Relaxed crystal structures

YRh2In (Fm-3m), relaxed in r2SCAN:
{"group": "Fm-3m", "cell": {"a": 6.599}, "sites": [["Y", "4a", 0, 0, 0], ["In", "4b", 0.5, 0.5, 0.5], ["Rh", "8c", 0.25, 0.25, 0.25]]}

Y3Pt3InSb2 (Imm2), relaxed in r2SCAN:
{"group": "Imm2", "cell": {"a": 4.628, "b": 14.094, "c": 6.653}, "sites": [["In", "2a", 0, 0, 0], ["Sb", "4d", 0, 0.3335, 0.0074], ["Y", "2a", 0, 0, 0.507], ["Y", "4d", 0, 0.3328, 0.5077], ["Pt", "2b", 0, 0.5, 0.7547], ["Pt", "4d", 0, 0.1647, 0.7566]]}

Y3Ni3InSb2 (Imm2), relaxed in r2SCAN:
{"group": "Imm2", "cell": {"a": 4.455, "b": 13.612, "c": 6.394}, "sites": [["In", "2a", 0, 0, 0], ["Sb", "4d", 0, 0.3329, 0.0045], ["Y", "2a", 0, 0, 0.5085], ["Y", "4d", 0, 0.3335, 0.5028], ["Ni", "2b", 0, 0.5, 0.7604], ["Ni", "4d", 0, 0.1679, 0.7492]]}

Y3InBi4 (Pm-3m), relaxed in r2SCAN:
{"group": "Pm-3m", "cell": {"a": 6.34}, "sites": [["In", "1a", 0, 0, 0], ["Y", "3c", 0, 0.5, 0.5], ["Bi", "1b", 0.5, 0.5, 0.5], ["Bi", "3d", 0.5, 0, 0]]}

Y2Os3In (R-3m), relaxed in revTPSS:
{"group": "R-3m", "cell": {"a": 5.361, "c": 13.603}, "sites": [["Y", "6c", 0, 0, 0.3818], ["In", "3a", 0, 0, 0], ["Os", "9d", 0.5, 0, 0.5]]}

Y2Re3In (R-3m), relaxed in revTPSS:
{"group": "R-3m", "cell": {"a": 5.328, "c": 14.06}, "sites": [["Y", "6c", 0, 0, 0.381], ["In", "3a", 0, 0, 0], ["Re", "9d", 0.5, 0, 0.5]]}

Y3Re7In2 (R-3m), relaxed in r2SCAN:
{"group": "R-3m", "cell": {"a": 5.416, "c": 26.971}, "sites": [["Y", "3a", 0, 0, 0], ["Y", "6c", 0, 0, 0.1424], ["Re", "3b", 0, 0, 0.5], ["In", "6c", 0, 0, 0.3343], ["Re", "18h", 0.5029, 0.4971, 0.0867]]}

Y2Re3In (P63/mmc), relaxed in r2SCAN:
{"group": "P6_3/mmc", "cell": {"a": 5.399, "c": 9.338}, "sites": [["Y", "4f", "1/3", "2/3", 0.0709], ["In", "2a", 0, 0, 0], ["Re", "6h", 0.825, 0.65, 0.25]]}

Y3Re5In (P63/mmc), relaxed in r2SCAN:
{"group": "P6_3/mmc", "cell": {"a": 5.37, "c": 27.759}, "sites": [["Re", "2a", 0, 0, 0], ["Re", "12k", 0.8289, 0.6578, 0.0801], ["Re", "6h", 0.1737, 0.3474, 0.25], ["In", "4e", 0, 0, 0.1649], ["Y", "4f", "1/3", "2/3", 0.0212], ["Y", "4f", "1/3", "2/3", 0.1418], ["Y", "4f", "1/3", "2/3", 0.6894]]}

Y2InSi2 (P4/mbm), relaxed in revTPSS:
{"group": "P4/mbm", "cell": {"a": 7.115, "c": 4.188}, "sites": [["In", "2a", 0, 0, 0], ["Y", "4h", 0.179, 0.679, 0.5], ["Si", "4g", 0.3828, 0.8828, 0]]}

Y4InAlSi4 (P4/m), relaxed in revTPSS:
{"group": "P4/m", "cell": {"a": 6.953, "c": 4.241}, "sites": [["In", "1a", 0, 0, 0], ["Al", "1c", 0.5, 0.5, 0], ["Y", "4k", 0.1789, 0.6775, 0.5], ["Si", "4j", 0.3881, 0.8707, 0]]}

Y3HfInAlSi4 (Pm), relaxed in revTPSS:
{"group": "Pm", "cell": {"a": 6.987, "b": 4.104, "c": 6.835, "beta": 92.48}, "sites": [["In", "1a", 0, 0, 0], ["Al", "1a", 0.5024, 0, 0.499], ["Hf", "1b", 0.1664, 0.5, 0.6818], ["Y", "1b", 0.3205, 0.5, 0.1831], ["Y", "1b", 0.8297, 0.5, 0.3191], ["Y", "1b", 0.6671, 0.5, 0.813], ["Si", "1a", 0.3715, 0, 0.8548], ["Si", "1a", 0.1396, 0, 0.4081], ["Si", "1a", 0.6073, 0, 0.1225], ["Si", "1a", 0.8767, 0, 0.6161]]}

Y3TaInAlSi4 (Pm), relaxed in r2SCAN:
{"group": "Pm", "cell": {"a": 7.203, "b": 4.015, "c": 6.833, "beta": 95.01}, "sites": [["In", "1a", 0, 0, 0], ["Al", "1a", 0.5418, 0, 0.466], ["Ta", "1b", 0.1369, 0.5, 0.7056], ["Y", "1b", 0.3256, 0.5, 0.191], ["Y", "1b", 0.8439, 0.5, 0.3093], ["Y", "1b", 0.6485, 0.5, 0.7924], ["Si", "1a", 0.3632, 0, 0.8191], ["Si", "1a", 0.1671, 0, 0.4499], ["Si", "1a", 0.6059, 0, 0.1015], ["Si", "1a", 0.8801, 0, 0.6125]]}

Y3HfInAlSi4 (Pm), relaxed in r2SCAN:
{"group": "Pm", "cell": {"a": 7.052, "b": 4.123, "c": 6.894, "beta": 92.66}, "sites": [["In", "1a", 0, 0, 0], ["Al", "1a", 0.5005, 0, 0.5015], ["Hf", "1b", 0.168, 0.5, 0.6828], ["Y", "1b", 0.3196, 0.5, 0.1862], ["Y", "1b", 0.8288, 0.5, 0.3201], ["Y", "1b", 0.6663, 0.5, 0.813], ["Si", "1a", 0.3722, 0, 0.8553], ["Si", "1a", 0.1398, 0, 0.4126], ["Si", "1a", 0.6048, 0, 0.1234], ["Si", "1a", 0.877, 0, 0.6161]]}
